Relaxed surfaces of TiPtO4 (I41md)

Miller indices refer to the conventional cell with roughly a = 6.5 Å, c = 6.0 Å. A slab's termination, or an adsorbate's site, needn't be the most stable one. Unless it was free, the lattice is the bulk crystal's, which may come from another functional.

A (100) slab (32 O, 8 Pt and 8 Ti atoms), relaxed in r2SCAN+U:
48
Lattice="6.1066 0 0 0 6.4915 0 0 0 26.9673" pbc="T T F"
O 1.495 0 7.294
O 4.586 0 7.286
Ti 6.091 0 8.276
Pt 3.037 0 8.548
O 0.039 2.026 8.545
O 2.969 2.001 8.461
O 0.039 4.466 8.545
O 2.969 4.49 8.461
Pt 4.547 3.246 8.652
Ti 1.47 3.246 8.823
O 1.452 0 9.816
O 4.614 0 9.813
O 1.593 3.246 10.634
O 4.573 3.246 10.605
Ti 4.572 0 11.628
Pt 1.57 0 11.788
O 3.117 1.288 11.817
O 6.087 1.251 11.848
O 3.117 5.203 11.817
O 6.087 5.241 11.848
Pt 0.037 3.246 11.86
Ti 3.043 3.246 12.073
O 4.589 3.246 13.145
O 1.566 3.246 13.159
O 1.535 0 13.822
O 4.619 0 13.808
Ti 6.096 0 14.894
Pt 3.09 0 15.107
O 3.033 1.995 15.119
O 3.033 4.497 15.119
O 0.064 1.958 15.15
Pt 4.624 3.246 15.18
O 0.064 4.534 15.15
Ti 1.519 3.246 15.339
O 4.647 0 16.333
O 1.52 0 16.362
O 1.561 3.246 17.154
O 4.505 3.246 17.151
Ti 4.523 0 18.144
Pt 1.494 0 18.315
O 3.092 1.22 18.422
Pt 6.091 3.246 18.419
O 3.092 5.272 18.422
O 6.022 1.244 18.506
O 6.022 5.247 18.506
Ti 3.038 3.246 18.691
O 1.532 3.246 19.682
O 4.548 3.246 19.673
